Relaxed structures: P21/m ZrSe3(001) on C2/c Ta2O5(100)

4 cells of ZrSe3(001) on 3 of Ta2O5(100), with [100] along [001]; the film is strained by +1.7% and −3.5% in the plane and +1.3% along its normal. The learned potential PET-MAD placed the film on the substrate, for up to three pairs of terminations. DFT then relaxed up to 6 Å on each side of the interface, with the rest of the substrate held and the rest of the film rigid, and the same atoms of each slab alone.

The interface (90 O, 72 Se, 36 Ta and 24 Zr atoms), relaxed in r2SCAN+rVV10:
222
Lattice="0 5.5109 0 -14.5134 0 0 0 0 60.48" pbc="T T F"
O -9.824 2.388 7.386
O -4.986 2.388 7.386
O -0.148 2.388 7.386
O -14.376 5.141 7.387
O -9.538 5.141 7.387
O -4.7 5.141 7.387
Ta -10.759 0.892 8.193
Ta -5.921 0.892 8.193
Ta -1.083 0.892 8.193
O -12.244 2.119 8.2
O -7.406 2.119 8.2
O -2.568 2.119 8.2
Ta -13.44 3.646 8.194
Ta -8.602 3.646 8.194
Ta -3.764 3.646 8.194
O -11.958 4.876 8.199
O -7.12 4.876 8.199
O -2.282 4.876 8.199
O -10.171 0.986 9.988
O -5.333 0.986 9.988
O -0.495 0.986 9.988
O -14.022 3.737 9.991
O -9.184 3.737 9.991
O -4.346 3.737 9.991
O -12.374 0.108 11.328
O -7.536 0.108 11.328
O -2.699 0.108 11.328
O -11.815 2.864 11.327
O -6.977 2.864 11.327
O -2.139 2.864 11.327
Ta -10.869 1.339 11.722
Ta -6.031 1.339 11.722
Ta -1.193 1.339 11.722
Ta -13.318 4.095 11.722
Ta -8.48 4.095 11.722
Ta -3.643 4.095 11.722
O -14.166 2.291 12.537
O -9.328 2.291 12.537
O -4.49 2.291 12.537
O -10.023 5.046 12.537
O -5.186 5.046 12.537
O -0.348 5.046 12.537
O -11.747 1.221 13.641
O -6.909 1.221 13.641
O -2.071 1.221 13.641
O -12.442 3.976 13.641
O -7.604 3.976 13.641
O -2.767 3.976 13.641
Ta -13.282 2.188 14.458
Ta -8.444 2.188 14.458
Ta -3.607 2.188 14.458
Ta -10.907 4.943 14.458
Ta -6.069 4.943 14.458
Ta -1.231 4.943 14.458
O -14.24 0.659 14.843
O -9.402 0.659 14.843
O -4.565 0.659 14.843
O -9.949 3.414 14.843
O -5.111 3.414 14.843
O -0.273 3.414 14.843
O -12.554 2.548 16.188
O -7.716 2.548 16.188
O -2.879 2.548 16.188
O -11.635 5.304 16.188
O -6.797 5.304 16.188
O -1.959 5.304 16.188
O -9.949 1.682 17.534
O -5.111 1.682 17.534
O -0.273 1.682 17.534
O -14.24 4.437 17.534
O -9.402 4.437 17.534
O -4.565 4.437 17.534
Ta -10.907 0.153 17.919
Ta -6.069 0.153 17.919
Ta -1.231 0.153 17.919
Ta -13.282 2.908 17.919
Ta -8.444 2.908 17.919
Ta -3.607 2.908 17.919
O -12.442 1.12 18.736
O -7.604 1.12 18.736
O -2.767 1.12 18.736
O -11.747 3.876 18.736
O -6.909 3.876 18.736
O -2.071 3.876 18.736
O -10.023 0.048 19.841
O -5.188 0.053 19.844
O -0.35 0.057 19.842
O -14.165 2.806 19.841
O -9.324 2.811 19.844
O -4.486 2.809 19.844
Ta -8.476 1.01 20.642
Ta -1.199 3.767 20.642
Ta -13.322 1.014 20.662
Ta -3.651 1.016 20.669
Ta -10.867 3.769 20.661
Ta -6.025 3.771 20.668
O -11.812 2.237 21.036
O -6.974 2.239 21.045
O -12.378 4.993 21.038
O -7.536 4.991 21.049
O -2.702 4.995 21.044
O -2.139 2.237 21.05
O -13.977 1.375 22.411
O -9.202 1.352 22.364
O -4.361 1.352 22.399
O -10.214 4.108 22.415
O -5.31 4.11 22.395
O -0.471 4.133 22.36
O -7.075 0.224 24.116
O -2.263 0.272 24.098
Ta -8.562 1.453 24.134
O -7.381 2.972 24.066
O -2.63 3.039 24.07
Ta -1.116 4.229 24.129
O -11.946 0.227 24.196
Ta -13.443 1.46 24.223
Ta -3.764 1.47 24.196
Ta -10.756 4.218 24.223
Ta -5.901 4.211 24.193
O -12.251 2.982 24.309
O -9.785 2.677 24.932
O -0.247 2.687 24.913
O -5.013 2.684 25.008
O -14.383 5.439 24.961
O -9.472 5.438 24.954
O -4.656 5.442 24.993
Se -3.029 1.656 27.526
Se -6.712 1.613 27.641
Se -6.692 3.963 27.559
Se -13.865 1.621 27.682
Se -10.37 3.956 27.685
Se -3.013 4.003 27.666
Se -10.318 1.604 27.758
Se -13.92 3.971 27.75
Zr -8.501 2.817 29.321
Zr -4.863 2.797 29.263
Zr -1.224 2.768 29.318
Zr -12.119 2.789 29.397
Se -8.488 0.048 30.25
Se -4.862 0.043 30.228
Se -1.236 0.031 30.249
Se -12.119 0.036 30.278
Se -6.657 2.8 31.308
Se -3.066 2.786 31.307
Se -13.96 2.785 31.37
Se -10.278 2.797 31.372
Zr -13.933 0.041 32.266
Zr -10.304 0.041 32.266
Zr -6.676 0.041 32.266
Zr -3.048 0.041 32.266
Se -12.118 4.351 33.91
Se -8.49 4.351 33.91
Se -4.862 4.351 33.91
Se -1.233 4.351 33.91
Se -12.119 1.198 33.962
Se -8.49 1.198 33.962
Se -4.862 1.198 33.962
Se -1.234 1.198 33.962
Se -13.932 2.89 37.202
Se -10.304 2.89 37.202
Se -6.676 2.89 37.202
Se -3.047 2.89 37.202
Se -13.933 5.248 37.253
Se -10.305 5.248 37.253
Se -6.676 5.248 37.253
Se -3.048 5.248 37.253
Zr -12.119 4.048 38.899
Zr -8.49 4.048 38.899
Zr -4.862 4.048 38.899
Zr -1.234 4.048 38.899
Se -12.118 1.297 39.835
Se -8.49 1.297 39.835
Se -4.861 1.297 39.835
Se -1.233 1.297 39.835
Se -13.933 4.047 40.913
Se -10.304 4.047 40.913
Se -6.676 4.047 40.913
Se -3.048 4.047 40.913
Zr -13.933 1.296 41.849
Zr -10.304 1.296 41.849
Zr -6.676 1.296 41.849
Zr -3.048 1.296 41.849
Se -12.118 0.095 43.493
Se -8.49 0.095 43.493
Se -4.862 0.095 43.493
Se -1.233 0.095 43.493
Se -12.119 2.453 43.546
Se -8.49 2.453 43.546
Se -4.862 2.453 43.546
Se -1.234 2.453 43.546
Se -13.933 0.992 46.837
Se -10.305 0.992 46.837
Se -6.676 0.992 46.837
Se -3.048 0.992 46.837
Se -13.932 4.145 46.786
Se -10.304 4.145 46.786
Se -6.676 4.145 46.786
Se -3.047 4.145 46.786
Zr -12.119 5.303 48.483
Zr -8.49 5.303 48.483
Zr -4.862 5.303 48.483
Zr -1.234 5.303 48.483
Se -12.119 2.55 49.427
Se -8.49 2.55 49.427
Se -4.862 2.55 49.427
Se -1.234 2.55 49.427
Se -13.932 5.302 50.489
Se -10.303 5.302 50.489
Se -6.675 5.302 50.489
Se -3.047 5.302 50.489
Zr -13.936 2.55 51.435
Zr -10.307 2.55 51.435
Zr -6.679 2.55 51.435
Zr -3.051 2.55 51.435
Se -12.126 1.373 53.097
Se -8.497 1.373 53.097
Se -4.869 1.373 53.097
Se -1.241 1.373 53.097
Se -12.116 3.719 53.114
Se -8.488 3.719 53.114
Se -4.859 3.719 53.114
Se -1.231 3.719 53.114

The strained slab of P21/m ZrSe3(001) alone (72 Se and 24 Zr atoms), relaxed in r2SCAN+rVV10:
96
Lattice="0 5.5109 0 -14.5134 0 0 0 0 40.32" pbc="T T F"
Se -13.928 1.603 7.443
Se -10.3 1.605 7.44
Se -6.672 1.604 7.441
Se -3.043 1.607 7.437
Se -13.934 3.957 7.444
Se -10.305 3.96 7.447
Se -6.677 3.958 7.446
Se -3.049 3.962 7.45
Zr -12.117 2.779 9.109
Zr -8.488 2.779 9.11
Zr -4.86 2.779 9.109
Zr -1.232 2.779 9.11
Se -12.117 0.026 10.039
Se -8.488 0.026 10.039
Se -4.86 0.026 10.039
Se -1.232 0.026 10.039
Se -13.93 2.779 11.125
Se -10.302 2.779 11.125
Se -6.674 2.779 11.125
Se -3.045 2.778 11.125
Zr -13.931 0.027 12.053
Zr -10.303 0.027 12.053
Zr -6.674 0.027 12.053
Zr -3.046 0.027 12.053
Se -12.117 4.337 13.698
Se -8.488 4.337 13.698
Se -4.86 4.337 13.698
Se -1.231 4.337 13.698
Se -12.117 1.184 13.75
Se -8.488 1.184 13.75
Se -4.86 1.184 13.75
Se -1.232 1.184 13.75
Se -13.93 2.876 16.99
Se -10.302 2.876 16.99
Se -6.674 2.876 16.99
Se -3.045 2.876 16.99
Se -13.931 5.234 17.041
Se -10.303 5.234 17.041
Se -6.674 5.234 17.041
Se -3.046 5.234 17.041
Zr -12.117 4.034 18.687
Zr -8.488 4.034 18.687
Zr -4.86 4.034 18.687
Zr -1.232 4.034 18.687
Se -12.116 1.283 19.623
Se -8.488 1.283 19.623
Se -4.859 1.283 19.623
Se -1.231 1.283 19.623
Se -13.931 4.033 20.701
Se -10.302 4.033 20.701
Se -6.674 4.033 20.701
Se -3.046 4.033 20.701
Zr -13.931 1.282 21.637
Zr -10.303 1.282 21.637
Zr -6.674 1.282 21.637
Zr -3.046 1.282 21.637
Se -12.117 0.081 23.281
Se -8.488 0.081 23.281
Se -4.86 0.081 23.281
Se -1.231 0.081 23.281
Se -12.117 2.439 23.334
Se -8.488 2.439 23.334
Se -4.86 2.439 23.334
Se -1.232 2.439 23.334
Se -13.931 0.978 26.625
Se -10.303 0.978 26.625
Se -6.674 0.978 26.625
Se -3.046 0.978 26.625
Se -13.93 4.131 26.574
Se -10.302 4.131 26.574
Se -6.674 4.131 26.574
Se -3.045 4.131 26.574
Zr -12.117 5.289 28.271
Zr -8.488 5.289 28.271
Zr -4.86 5.289 28.271
Zr -1.232 5.289 28.271
Se -12.117 2.536 29.215
Se -8.488 2.536 29.215
Se -4.86 2.536 29.215
Se -1.232 2.536 29.215
Se -13.93 5.289 30.277
Se -10.302 5.289 30.277
Se -6.673 5.289 30.277
Se -3.045 5.289 30.277
Zr -13.934 2.537 31.223
Zr -10.306 2.537 31.223
Zr -6.677 2.537 31.223
Zr -3.049 2.537 31.223
Se -12.124 1.359 32.886
Se -8.495 1.359 32.886
Se -4.867 1.359 32.886
Se -1.239 1.359 32.886
Se -12.114 3.705 32.901
Se -8.486 3.705 32.901
Se -4.857 3.705 32.901
Se -1.229 3.705 32.901
